Relaxed point defects in SrBe2N2 (I4/mcm)

Each is one defect in a periodic cell, named by the atoms that it adds and removes. Nearby atoms may have rearranged, and its site needn't be the most stable one. Unless it was free, the lattice is the bulk crystal's, which may come from another functional.

Li in place of one Be atom (Be31LiN32Sr16, charge -1), relaxed in r2SCAN:
80
Lattice="5.5976 5.5976 -7.5647 5.5976 5.5976 7.5647 5.5976 -5.5976 -7.5647" pbc="T T T"
Be 11.909 2.082 -11.352
N 9.337 -0.939 -11.338
Be 9.108 0.711 -11.35
N 10.254 1.861 -11.348
Sr 11.198 0.014 -9.456
Sr 8.414 2.801 -9.456
Sr 8.359 -2.792 -9.383
N 6.491 -3.934 -7.565
Li 6.291 -2.106 -7.566
N 7.554 -0.84 -7.569
Be 9.15 -0.658 -7.565
Be 7.744 0.752 -7.566
N 9.408 1.001 -7.565
N 6.54 1.853 -7.564
N 12.173 1.906 -7.563
Be 10.533 2.13 -7.565
Be 6.327 3.486 -7.565
Be 11.937 3.538 -7.566
N 10.301 3.766 -7.565
N 7.514 4.577 -7.563
N 13.062 4.67 -7.565
Be 9.144 4.872 -7.563
Be 14.707 4.882 -7.564
Sr 8.355 -2.79 -5.748
Sr 5.609 -0.044 -5.748
Sr 11.202 0.013 -5.674
Sr 8.41 2.801 -5.673
Sr 5.601 5.588 -5.696
Sr 11.2 5.607 -5.66
Be 4.885 -2.086 -3.788
N 6.54 -1.866 -3.799
N 3.741 -0.938 -3.761
N 9.337 -0.94 -3.795
Be 7.686 -0.717 -3.806
Be 3.513 0.714 -3.783
Be 9.108 0.71 -3.783
N 7.455 0.931 -3.796
N 4.656 1.86 -3.783
N 10.254 1.861 -3.781
Be 6.309 2.079 -3.799
Be 11.909 2.082 -3.777
Be 4.883 3.509 -3.765
Be 10.484 3.511 -3.778
N 6.539 3.731 -3.784
N 12.138 3.732 -3.768
N 9.339 4.659 -3.805
Be 7.685 4.88 -3.782
Be 13.283 4.881 -3.758
Be 9.111 6.31 -3.784
N 7.455 6.531 -3.761
N 13.053 6.529 -3.771
N 10.254 7.457 -3.785
Be 11.906 7.676 -3.765
Sr 5.6 0.011 -1.904
Sr 8.391 2.797 -1.872
Sr 8.411 8.395 -1.902
Sr 11.203 5.553 -1.818
Be 2.082 0.628 -0.001
Be 7.686 0.713 0
N 3.744 0.927 0.001
N 9.321 0.915 0.001
N 6.543 1.872 0.002
Be 4.888 2.082 0.001
Be 10.473 2.071 0.002
Be 6.286 3.528 0
N 4.649 3.733 0.001
N 10.056 3.682 0.004
N 7.374 4.717 0.001
Be 9.027 4.875 0.002
Be 7.678 6.343 0.001
N 9.335 6.533 0.001
Be 10.483 7.681 0.001
N 10.264 9.332 0.001
Sr 8.387 2.796 1.872
Sr 8.408 8.395 1.901
Be 4.883 3.508 3.762
N 6.539 3.731 3.782
Be 7.684 4.88 3.783
N 7.455 6.531 3.759
Sr 5.598 5.589 5.696

Li in place of one Be atom (Be31LiN32Sr16, charge +1, atomic moments summing to 1.5 μB), relaxed in r2SCAN:
80
Lattice="5.5976 5.5976 -7.5647 5.5976 5.5976 7.5647 5.5976 -5.5976 -7.5647" pbc="T T T"
N 10.252 1.859 -11.36
Be 11.907 2.085 -11.366
N 9.341 -0.941 -11.332
Be 9.105 0.709 -11.341
Sr 8.399 -2.78 -9.457
Sr 11.202 0.023 -9.472
Sr 8.422 2.805 -9.464
N 6.449 -3.981 -7.565
Li 6.279 -2.122 -7.582
N 7.547 -0.882 -7.573
Be 9.155 -0.655 -7.564
Be 7.742 0.744 -7.566
N 9.387 1.004 -7.564
N 6.546 1.851 -7.566
N 12.164 1.879 -7.565
Be 10.524 2.12 -7.563
Be 6.318 3.495 -7.567
Be 11.928 3.532 -7.565
N 10.288 3.774 -7.564
N 7.495 4.604 -7.565
N 13.072 4.651 -7.567
Be 9.142 4.889 -7.565
Be 14.705 4.869 -7.562
Sr 8.388 -2.774 -5.676
Sr 5.624 -0.009 -5.677
Sr 11.2 0.026 -5.657
Sr 8.421 2.799 -5.666
Sr 13.993 2.8 -5.652
Sr 5.586 5.562 -5.628
Sr 11.199 5.595 -5.644
Be 4.889 -2.088 -3.802
N 6.543 -1.863 -3.811
N 3.744 -0.94 -3.785
N 9.34 -0.941 -3.799
Be 7.687 -0.712 -3.8
Be 3.51 0.711 -3.782
Be 9.106 0.709 -3.792
N 7.452 0.935 -3.795
N 4.655 1.859 -3.78
N 10.252 1.859 -3.766
Be 6.306 2.084 -3.797
Be 11.908 2.085 -3.761
Be 4.888 3.505 -3.763
Be 10.487 3.51 -3.762
N 6.542 3.734 -3.779
N 9.342 4.658 -3.78
Be 7.689 4.885 -3.779
Be 13.285 4.885 -3.766
Be 9.107 6.308 -3.783
N 7.453 6.533 -3.783
N 13.05 6.534 -3.769
N 10.252 7.457 -3.789
Be 11.903 7.682 -3.767
N 12.141 3.734 -3.75
Sr 5.592 0.001 -1.921
Sr 8.375 2.789 -1.938
Sr 11.212 5.597 -1.89
Sr 8.403 8.391 -1.913
Be 2.101 0.654 -0.002
Be 7.673 0.706 0.001
N 9.319 0.928 0.002
N 3.731 0.959 0.001
N 6.534 1.851 0
Be 4.886 2.099 0.001
Be 10.448 2.057 0.005
Be 6.307 3.506 -0.002
N 10.034 3.669 0.005
N 4.671 3.761 0.001
N 7.415 4.676 0
Be 9.061 4.914 0.002
Be 7.694 6.345 -0.002
N 9.344 6.537 0.002
Be 10.493 7.68 0
N 10.268 9.338 0
Sr 8.371 2.784 1.939
Be 4.887 3.505 3.76
N 6.542 3.735 3.778
Be 7.689 4.885 3.784
N 7.454 6.534 3.782
Sr 5.588 5.562 5.628

Li in place of one Be atom (Be31LiN32Sr16, atomic moments summing to 0.8 μB), relaxed in r2SCAN:
80
Lattice="5.5976 5.5976 -7.5647 5.5976 5.5976 7.5647 5.5976 -5.5976 -7.5647" pbc="T T T"
N 10.258 1.86 -11.36
Be 11.913 2.083 -11.358
N 9.344 -0.939 -11.335
Be 9.112 0.71 -11.347
Sr 11.202 0.021 -9.464
Sr 8.427 2.794 -9.464
Sr 8.382 -2.779 -9.422
N 6.484 -3.951 -7.568
Li 6.289 -2.124 -7.574
N 7.555 -0.851 -7.576
Be 9.157 -0.661 -7.566
Be 7.746 0.749 -7.57
N 9.404 1.006 -7.565
N 6.55 1.857 -7.566
N 12.18 1.902 -7.567
Be 10.536 2.128 -7.565
Be 6.322 3.493 -7.566
Be 11.937 3.543 -7.568
N 10.296 3.769 -7.567
N 7.506 4.587 -7.566
N 13.078 4.662 -7.568
Be 9.147 4.881 -7.566
Be 14.715 4.879 -7.566
Sr 8.38 -2.779 -5.712
Sr 5.623 -0.024 -5.712
Sr 11.205 0.018 -5.669
Sr 8.42 2.794 -5.668
Sr 5.596 5.57 -5.657
Sr 11.205 5.603 -5.652
Be 4.892 -2.088 -3.795
N 6.546 -1.865 -3.808
N 3.747 -0.939 -3.774
N 9.343 -0.94 -3.797
Be 7.691 -0.715 -3.802
Be 3.516 0.712 -3.784
Be 9.112 0.71 -3.784
N 7.458 0.933 -3.793
N 4.66 1.859 -3.779
N 10.258 1.86 -3.768
Be 6.312 2.08 -3.8
Be 11.913 2.083 -3.77
Be 4.889 3.506 -3.763
Be 10.49 3.51 -3.77
N 6.545 3.731 -3.782
N 12.144 3.733 -3.76
N 9.345 4.657 -3.79
Be 7.691 4.881 -3.783
Be 13.289 4.883 -3.763
Be 9.113 6.309 -3.786
N 7.459 6.531 -3.777
N 13.056 6.531 -3.773
N 10.257 7.457 -3.788
Be 11.908 7.678 -3.766
Sr 5.609 0.004 -1.916
Sr 8.386 2.787 -1.903
Sr 11.219 5.572 -1.855
Sr 8.409 8.401 -1.911
Be 2.097 0.642 -0.001
Be 7.686 0.719 -0.002
N 3.738 0.939 -0.002
N 9.327 0.921 0.001
N 6.541 1.863 -0.001
Be 4.891 2.09 0
Be 10.476 2.067 0.002
Be 6.298 3.516 -0.002
N 4.661 3.743 -0.001
N 10.065 3.688 0.003
N 7.391 4.703 -0.003
Be 9.032 4.877 0.001
Be 7.682 6.339 -0.002
N 9.344 6.527 -0.001
Be 10.492 7.676 0
N 10.267 9.327 -0.002
Sr 8.381 2.791 1.901
Sr 8.409 8.399 1.908
Be 4.888 3.506 3.757
N 6.544 3.732 3.78
Be 7.691 4.882 3.781
N 7.459 6.531 3.775
Sr 5.589 5.573 5.655
